Relaxed structures: P-3m1 SrMg2N2(10-11) on Pna21 ZnSiN2(010)

3 cells of SrMg2N2(10-11) on 3 of ZnSiN2(010), with [11-2-3] along [101]; the film is strained by +4.9% and −1.7% in the plane and −0.9% along its normal. The learned potential PET-MAD placed the film on the substrate, for up to three pairs of terminations. DFT then relaxed up to 6 Å on each side of the interface, with the rest of the substrate held and the rest of the film rigid, and the same atoms of each slab alone.

The interface (42 Mg, 114 N, 36 Si, 21 Sr and 36 Zn atoms), relaxed in r2SCAN+rVV10:
249
Lattice="5.0186 5.2289 0 -10.0373 5.2289 0 0 0 50.4" pbc="T T F"
N -4.268 2.886 6.625
N 0.751 2.887 6.625
N -4.268 8.115 6.625
Zn -5.123 4.562 6.937
Zn -0.104 4.562 6.937
Zn -5.123 9.791 6.937
N -7.034 4.673 7.01
N -2.015 4.673 7.01
N 3.003 4.673 7.01
Si -2.733 3.154 7.11
Si 2.286 3.154 7.11
Si -2.733 8.383 7.11
N -2.016 2.047 8.197
N -7.035 7.276 8.197
N -2.016 7.276 8.197
Zn -0.007 2.131 8.303
Zn -5.026 7.36 8.303
Zn -0.007 7.36 8.303
Si -7.54 5.614 8.367
Si -2.521 5.614 8.367
Si 2.498 5.614 8.367
N -9.273 5.513 8.542
N -4.255 5.513 8.542
N 0.764 5.513 8.542
N -6.764 4.958 9.79
N -1.745 4.958 9.79
N 3.273 4.958 9.79
Zn -2.512 3.071 9.978
Zn 2.506 3.071 9.978
Si -5.022 4.846 9.952
Si -0.003 4.846 9.952
Zn -2.512 8.3 9.978
Si -5.022 10.075 9.952
N -4.546 3.169 10.099
N 0.473 3.169 10.099
N -4.546 8.397 10.099
N 0.478 0.561 11.342
N -4.541 5.79 11.342
N 0.478 5.79 11.342
Si 0 2.233 11.498
Zn -7.528 5.668 11.517
Zn -2.509 5.668 11.517
Zn 2.509 5.668 11.517
Si -5.019 7.462 11.498
Si 0 7.462 11.498
N -1.739 2.323 11.665
N -6.757 7.552 11.665
N -1.739 7.552 11.665
N -4.248 2.906 12.899
N 0.771 2.906 12.899
N -4.248 8.134 12.899
Si -2.513 2.994 13.063
Si 2.506 2.994 13.063
Zn -5.018 4.792 13.059
Zn 0 4.792 13.059
Si -2.513 8.223 13.063
Zn -5.018 10.021 13.059
N -7.052 4.665 13.23
N -2.033 4.665 13.23
N 2.985 4.665 13.23
N -2.033 2.051 14.456
N -7.052 7.28 14.456
N -2.033 7.28 14.456
Zn 0 2.178 14.627
Si -7.531 5.609 14.623
Si -2.513 5.609 14.623
Si 2.506 5.609 14.623
Zn -5.018 7.407 14.627
Zn 0 7.407 14.627
N -9.267 5.52 14.787
N -4.248 5.52 14.787
N 0.771 5.52 14.787
N -6.757 4.938 16.021
N -1.739 4.938 16.021
N 3.28 4.938 16.021
Zn -2.509 3.051 16.181
Zn 2.51 3.051 16.181
Si -5.022 4.849 16.185
Si -0.003 4.849 16.185
Zn -2.509 8.28 16.181
Si -5.022 10.078 16.185
N -4.543 3.178 16.353
N 0.476 3.178 16.353
N -4.543 8.407 16.353
N 0.476 0.563 17.578
N -4.543 5.792 17.578
N 0.476 5.792 17.578
Si -0.003 2.235 17.745
Zn -7.528 5.665 17.749
Zn -2.509 5.665 17.749
Zn 2.51 5.665 17.749
Si -5.022 7.463 17.745
Si -0.003 7.463 17.745
N -1.739 2.323 17.909
N -6.757 7.552 17.909
N -1.739 7.552 17.909
N 0.777 2.917 19.137
N -4.254 2.905 19.157
N -4.254 8.122 19.163
Si -2.517 3.007 19.308
Si 2.515 2.999 19.303
Zn -5.003 4.797 19.312
Zn -0.006 4.814 19.311
Si -2.513 8.216 19.301
Zn -5.021 10.002 19.29
N -7.045 4.659 19.43
N -2.034 4.676 19.484
N 2.986 4.672 19.474
N -2.032 2.074 20.705
N -7.04 7.274 20.685
N -2.024 7.286 20.692
Zn -0.012 2.146 20.785
Si -7.515 5.59 20.809
Si 2.499 5.635 20.848
Si -2.516 5.618 20.89
Zn -4.992 7.394 20.941
Zn 0.016 7.452 20.948
N -9.258 5.484 21.021
N 0.765 5.553 21.03
N -4.25 5.505 21.051
N -6.734 4.883 22.181
N -1.771 4.996 22.313
N 3.299 4.966 22.256
Zn 2.517 3.116 22.377
Si -0.053 4.91 22.432
Zn -2.466 8.191 22.432
Si -5.003 10.031 22.44
Zn -2.562 3.177 22.466
N 0.509 3.236 22.518
Si -5 4.848 22.493
N -4.531 3.188 22.743
N -4.533 8.402 22.772
Si -0.136 2.095 23.571
Zn -7.519 5.948 23.558
N -9.462 5.8 23.789
N 0.427 5.806 23.819
Zn 2.345 5.914 23.769
N -4.62 5.795 23.865
N -1.687 2.307 24.019
Si -5.236 7.392 24.134
N -6.942 7.637 24.116
Si -0.077 7.495 24.192
N -1.797 7.671 24.205
Zn -2.577 5.805 24.331
Mg -3.231 8.907 24.984
Mg 3.329 3.861 25.649
N -4.868 7.909 25.722
Mg 0.044 5.334 25.819
N -4.557 2.418 25.861
Sr -1.958 2.84 26.335
Sr -4.87 5.073 26.306
N -2.057 5.398 26.285
Sr -8.537 6.599 26.406
N 1.296 3.896 26.541
Mg -1.592 7.52 26.508
N -7.476 4.308 26.757
N 4.164 5.516 26.901
Mg -4.554 9.089 27.367
Mg 2.332 5.247 27.607
Mg -2.282 5.332 28.357
Mg 0.735 3.506 28.53
Mg -5.892 6.935 28.847
N -4.587 5.312 29.126
N -1.284 3.553 29.174
Sr -7.179 4.293 29.212
N -7.972 7.087 29.196
Sr -3.957 2.715 29.257
Sr -0.47 0.936 29.355
N -1.508 6.982 29.514
N -4.891 8.654 29.465
N 1.748 5.263 29.551
Mg -3.581 6.963 30.116
Mg 2.945 3.584 30.158
Mg -0.352 5.299 30.172
Mg -1.472 3.18 31.285
Mg -4.817 4.923 31.285
Mg -8.163 6.666 31.285
N -0.246 1.476 31.939
N -3.592 3.219 31.939
N -6.938 4.962 31.939
Sr 2.114 5.806 32.09
Sr -1.232 7.549 32.09
Sr -4.577 9.292 32.09
N 2.8 3.161 32.244
N -0.546 4.904 32.244
N -3.892 6.647 32.244
Mg 0.68 3.202 32.898
Mg -2.666 4.945 32.898
Mg -6.011 6.688 32.898
Mg -0.452 1.117 34.059
Mg -3.798 2.861 34.059
Mg -7.144 4.603 34.059
N 2.446 6.386 34.713
N -0.899 8.128 34.713
N -4.245 9.871 34.713
Sr 3.134 3.743 34.864
Sr -0.212 5.486 34.864
Sr -3.558 7.229 34.864
N 0.474 2.842 35.018
N -2.872 4.585 35.018
N -6.218 6.328 35.018
Mg -1.646 2.882 35.672
Mg -4.992 4.625 35.672
Mg -8.338 6.368 35.672
Mg 2.24 6.027 36.833
Mg -1.105 7.77 36.833
Mg -4.451 9.513 36.833
N 3.466 4.323 37.487
N 0.12 6.066 37.487
N -3.226 7.809 37.487
Sr 0.807 3.424 37.638
Sr -2.538 5.167 37.638
Sr -5.884 6.91 37.638
N -1.852 2.522 37.792
N -5.198 4.265 37.792
N -8.544 6.008 37.792
Mg -0.626 0.819 38.446
Mg -3.972 2.562 38.446
Mg -7.318 4.305 38.446
Mg 3.243 3.954 39.601
Mg -0.102 5.697 39.601
Mg -3.448 7.44 39.601
N 1.128 3.999 40.206
N -2.217 5.742 40.206
N -5.563 7.485 40.206
Sr -1.555 3.057 40.39
Sr -4.901 4.8 40.39
Sr -8.247 6.542 40.39
N 4.166 5.671 40.606
N 0.82 7.414 40.606
N -2.526 9.157 40.606
Mg 2.04 5.711 41.251
Mg -1.306 7.454 41.251
Mg -4.651 9.197 41.251
Mg 0.861 3.557 42.264
Mg -2.484 5.3 42.264
Mg -5.83 7.043 42.264
N -1.235 3.626 42.903
N -4.58 5.369 42.903
N -7.926 7.112 42.903
Sr -0.515 1.042 43.34
Sr -3.861 2.785 43.34
Sr -7.207 4.527 43.34
N 1.761 5.258 43.33
N -1.585 7.001 43.33
N -4.931 8.744 43.33
Mg 2.999 3.575 43.797
Mg -0.347 5.318 43.797
Mg -3.693 7.061 43.797

The strained slab of P-3m1 SrMg2N2(10-11) alone (42 Mg, 42 N and 21 Sr atoms), relaxed in r2SCAN+rVV10:
105
Lattice="5.0186 5.2289 0 -10.0373 5.2289 0 0 0 32" pbc="T T F"
Mg 3.271 3.915 7.093
Mg -0.075 5.657 7.092
Mg -3.42 7.4 7.093
Sr -1.597 2.961 7.532
N 1.164 3.973 7.545
Sr -4.945 4.705 7.532
N -2.181 5.717 7.545
Sr -8.289 6.448 7.533
N -5.527 7.459 7.545
N 4.162 5.612 7.975
N 0.816 7.354 7.975
N -2.529 9.097 7.975
Mg 2.062 5.676 8.608
Mg -1.283 7.419 8.607
Mg -4.629 9.162 8.607
Mg 0.877 3.521 9.621
Mg -2.468 5.264 9.62
Mg -5.813 7.007 9.621
N -1.251 3.556 10.255
N -4.597 5.299 10.255
N -7.943 7.042 10.255
Sr -0.536 0.953 10.478
Sr -3.881 2.697 10.477
Sr -7.228 4.439 10.478
N 1.791 5.236 10.656
N -1.555 6.979 10.656
N -4.9 8.722 10.656
Mg 3.023 3.544 11.263
Mg -0.323 5.287 11.263
Mg -3.668 7.029 11.263
Mg -1.469 3.192 12.42
Mg -4.814 4.935 12.42
Mg -8.16 6.678 12.42
N -0.243 1.489 13.074
N -3.589 3.231 13.074
N -6.934 4.974 13.074
Sr 2.117 5.818 13.225
Sr -1.229 7.561 13.225
Sr -4.574 9.304 13.225
N 2.803 3.174 13.379
N -0.543 4.917 13.379
N -3.888 6.66 13.379
Mg 0.683 3.214 14.033
Mg -2.662 4.957 14.033
Mg -6.008 6.7 14.033
Mg -0.449 1.13 15.194
Mg -3.795 2.873 15.194
Mg -7.141 4.616 15.194
N 2.45 6.398 15.848
N -0.896 8.141 15.848
N -4.242 9.884 15.848
Sr 3.137 3.756 15.999
Sr -0.209 5.499 15.999
Sr -3.555 7.242 15.999
N 0.477 2.854 16.152
N -2.869 4.597 16.152
N -6.215 6.34 16.152
Mg -1.643 2.894 16.807
Mg -4.989 4.637 16.807
Mg -8.334 6.38 16.807
Mg 2.244 6.039 17.968
Mg -1.102 7.782 17.968
Mg -4.448 9.525 17.968
N 3.469 4.335 18.622
N 0.123 6.078 18.622
N -3.222 7.821 18.622
Sr 0.811 3.436 18.773
Sr -2.535 5.179 18.773
Sr -5.881 6.922 18.773
N -1.849 2.534 18.926
N -5.195 4.277 18.926
N -8.541 6.02 18.926
Mg -0.623 0.832 19.581
Mg -3.969 2.575 19.581
Mg -7.315 4.318 19.581
Mg 3.247 3.966 20.736
Mg -0.099 5.709 20.736
Mg -3.445 7.452 20.736
N 1.132 4.011 21.341
N -2.214 5.754 21.341
N -5.56 7.497 21.341
Sr -1.552 3.069 21.525
Sr -4.898 4.812 21.525
Sr -8.244 6.555 21.525
N -0.85 0.455 21.741
N -4.195 2.197 21.741
N -7.541 3.94 21.741
Mg 2.043 5.724 22.386
Mg -1.303 7.467 22.386
Mg -4.648 9.21 22.386
Mg 0.865 3.569 23.399
Mg -2.481 5.312 23.399
Mg -5.827 7.055 23.399
N -1.232 3.638 24.038
N -4.577 5.381 24.038
N -7.923 7.124 24.038
Sr -0.512 1.054 24.474
Sr -3.858 2.797 24.474
Sr -7.203 4.54 24.474
N 1.764 5.27 24.465
N -1.582 7.013 24.465
N -4.928 8.756 24.465
Mg 3.002 3.587 24.932
Mg -0.343 5.33 24.932
Mg -3.689 7.073 24.932

The interface (42 Mg, 114 N, 36 Si, 21 Sr and 36 Zn atoms), relaxed in r2SCAN+rVV10:
249
Lattice="5.0186 5.2289 0 -10.0373 5.2289 0 0 0 50.4" pbc="T T F"
N -1.998 2.119 6.801
N -7.016 7.347 6.801
N -1.998 7.348 6.801
Zn -0.121 2.077 7.094
Zn -5.139 7.306 7.094
Zn -0.121 7.306 7.094
N -9.238 5.558 7.2
N -4.219 5.558 7.2
N 0.799 5.558 7.2
Si -7.613 5.904 7.307
Si -2.594 5.904 7.307
Si 2.425 5.904 7.307
N -6.742 4.924 8.392
N -1.723 4.924 8.392
N 3.295 4.924 8.392
Zn -2.519 3.094 8.483
Zn 2.499 3.094 8.483
Zn -2.519 8.322 8.483
Si -5.001 4.845 8.555
Si 0.018 4.845 8.555
Si -5.001 10.074 8.555
N -4.539 3.181 8.73
N 0.479 3.181 8.73
N -4.539 8.41 8.73
N 0.472 0.561 9.971
N -4.547 5.79 9.971
N 0.472 5.79 9.971
Si -0.008 2.239 10.128
Si -5.027 7.468 10.128
Si -0.008 7.468 10.128
Zn -7.528 5.676 10.172
Zn -2.51 5.676 10.172
Zn 2.509 5.676 10.172
N -1.747 2.33 10.275
N -6.765 7.559 10.275
N -1.747 7.559 10.275
N -4.253 2.91 11.526
N 0.766 2.91 11.526
N -4.253 8.138 11.526
Si -2.514 2.994 11.68
Si 2.505 2.994 11.68
Zn -5.019 4.793 11.688
Zn 0 4.793 11.688
Si -2.514 8.223 11.68
Zn -5.019 10.021 11.688
N -7.052 4.665 11.851
N -2.033 4.665 11.851
N 2.985 4.665 11.851
N -2.033 2.051 13.077
N -7.052 7.28 13.077
N -2.033 7.28 13.077
Zn 0 2.178 13.248
Si -7.531 5.609 13.244
Si -2.513 5.609 13.244
Si 2.506 5.609 13.244
Zn -5.018 7.407 13.248
Zn 0 7.407 13.248
N -9.267 5.52 13.408
N -4.248 5.52 13.408
N 0.771 5.52 13.408
N -6.757 4.938 14.642
N -1.739 4.938 14.642
N 3.28 4.938 14.642
Zn -2.509 3.051 14.802
Zn 2.51 3.051 14.802
Si -5.022 4.849 14.806
Si -0.003 4.849 14.806
Zn -2.509 8.28 14.802
Si -5.022 10.078 14.806
N -4.543 3.178 14.973
N 0.476 3.178 14.973
N -4.543 8.407 14.973
N 0.476 0.563 16.199
N -4.543 5.792 16.199
N 0.476 5.792 16.199
Si -0.003 2.235 16.366
Zn -7.528 5.665 16.37
Zn -2.509 5.665 16.37
Zn 2.51 5.665 16.37
Si -5.022 7.463 16.366
Si -0.003 7.463 16.366
N -1.739 2.323 16.53
N -6.757 7.552 16.53
N -1.739 7.552 16.53
N -4.248 2.906 17.764
N 0.771 2.906 17.764
N -4.248 8.134 17.764
Si -2.513 2.994 17.928
Si 2.506 2.994 17.928
Zn -5.018 4.792 17.924
Zn 0 4.792 17.924
Si -2.513 8.223 17.928
Zn -5.018 10.021 17.924
N -7.052 4.665 18.096
N -2.033 4.665 18.096
N 2.985 4.665 18.096
N -2.022 2.034 19.296
N -7.055 7.288 19.332
N -2.04 7.298 19.342
Zn 0.018 2.18 19.487
Si -7.535 5.615 19.484
Si -2.519 5.622 19.478
Si 2.496 5.596 19.476
Zn -5.019 7.414 19.502
Zn -0.013 7.415 19.507
N -9.271 5.529 19.649
N -4.255 5.515 19.66
N 0.764 5.531 19.66
N 3.286 4.909 20.844
Zn -2.537 3.065 20.893
N -1.737 4.932 20.858
N -6.778 4.951 20.879
Zn 2.527 3.022 21.117
Si 0.002 4.847 21.076
Si -5.057 4.883 21.077
Zn -2.529 8.327 21.12
Si -5.022 10.092 21.054
N 0.482 3.172 21.199
N -4.572 8.424 21.216
N -4.546 3.203 21.287
Zn -2.579 5.847 22.444
N -4.587 5.874 22.426
N 0.437 0.571 22.471
Zn 2.533 5.559 22.523
N 0.477 5.766 22.472
Si -0.012 2.242 22.589
Zn -7.56 5.749 22.62
Si -0.061 7.401 22.638
N -1.766 2.278 22.669
Si -5.042 7.546 22.659
N -1.748 7.559 22.861
N -6.786 7.615 22.973
Si -2.78 3.313 23.496
N 0.626 2.914 24.027
N -4.183 8.173 24.005
N -4.226 2.716 24.055
N -6.973 4.781 24.148
N -2.352 4.764 24.08
Si 2.323 3.141 24.344
N 2.927 4.772 24.316
Zn -5.08 5.192 24.29
Si -2.42 8.395 24.294
Zn -5.011 10.008 24.307
Zn -0.536 4.336 24.658
Mg 1.526 6.118 24.819
Mg -5.41 7.737 25.612
Mg -2.448 5.939 25.747
N -1.958 7.888 25.937
N -7.479 7.841 26.032
Sr -0.238 1.973 26.341
N -4.534 5.98 26.308
Sr -7.224 5.323 26.43
Sr -3.821 3.49 26.479
N -1.141 4.444 26.535
N -4.785 9.736 26.549
Mg 3.107 4.583 26.641
N 1.951 6.354 26.778
Mg -3.555 7.939 27.234
Mg 0.118 5.747 27.376
Mg 2.188 2.421 28.347
Mg -4.697 5.789 28.4
Mg -1.384 4.002 28.524
N -0.036 2.371 29.03
N -3.483 4.099 29.095
Sr -9.531 4.988 29.117
N -6.757 5.862 29.063
Sr 2.358 6.614 29.221
Sr -6.059 3.197 29.258
N -3.699 7.536 29.305
N 2.967 4.039 29.427
N -0.396 5.777 29.411
Mg 0.87 4.046 30.039
Mg -2.536 5.833 30.021
Mg -5.849 7.573 30.047
Mg -0.304 1.982 31.177
Mg -3.65 3.725 31.177
Mg -6.995 5.468 31.177
N -2.424 2.021 31.831
N -5.77 3.764 31.831
N -9.115 5.507 31.831
Sr 3.282 4.608 31.982
Sr -0.064 6.351 31.982
Sr -3.41 8.094 31.982
N 0.622 3.706 32.135
N -2.724 5.449 32.135
N -6.069 7.192 32.135
Mg 1.848 2.004 32.789
Mg -1.498 3.747 32.789
Mg -4.843 5.489 32.789
Mg -2.63 1.662 33.951
Mg -5.976 3.405 33.951
Mg -9.322 5.148 33.951
N 3.614 5.187 34.605
N 0.269 6.93 34.605
N -3.077 8.673 34.605
Sr 0.956 4.288 34.756
Sr -2.39 6.031 34.756
Sr -5.736 7.774 34.756
N -1.704 3.386 34.909
N -5.05 5.129 34.909
N -8.395 6.872 34.909
Mg -0.478 1.684 35.563
Mg -3.824 3.427 35.563
Mg -7.17 5.17 35.563
Mg 3.408 4.829 36.725
Mg 0.062 6.572 36.725
Mg -3.283 8.314 36.725
N 1.288 4.868 37.379
N -2.058 6.611 37.379
N -5.403 8.354 37.379
Sr 1.975 2.225 37.53
Sr -1.37 3.968 37.53
Sr -4.716 5.711 37.53
N -0.684 1.324 37.683
N -4.03 3.067 37.683
N -7.376 4.81 37.683
Mg 2.214 6.593 38.337
Mg -1.131 8.336 38.337
Mg -4.477 10.079 38.337
Mg 1.066 4.499 39.493
Mg -2.28 6.242 39.493
Mg -5.626 7.985 39.493
N 2.296 2.801 40.098
N -1.049 4.544 40.098
N -4.395 6.287 40.098
Sr -0.387 1.859 40.282
Sr -3.733 3.601 40.282
Sr -7.079 5.344 40.282
N 1.988 6.216 40.498
N -1.358 7.959 40.498
N -4.704 9.702 40.498
Mg 3.208 4.513 41.142
Mg -0.138 6.256 41.142
Mg -3.484 7.999 41.142
Mg 2.029 2.359 42.156
Mg -1.317 4.102 42.156
Mg -4.662 5.845 42.156
N -0.067 2.427 42.795
N -3.413 4.17 42.795
N -6.758 5.913 42.795
Sr -2.693 1.586 43.231
Sr -6.039 3.329 43.231
N 2.928 4.06 43.221
Sr -9.384 5.072 43.231
N -0.417 5.803 43.221
N -3.763 7.546 43.221
Mg 0.821 4.12 43.689
Mg -2.525 5.863 43.689
Mg -5.87 7.606 43.689
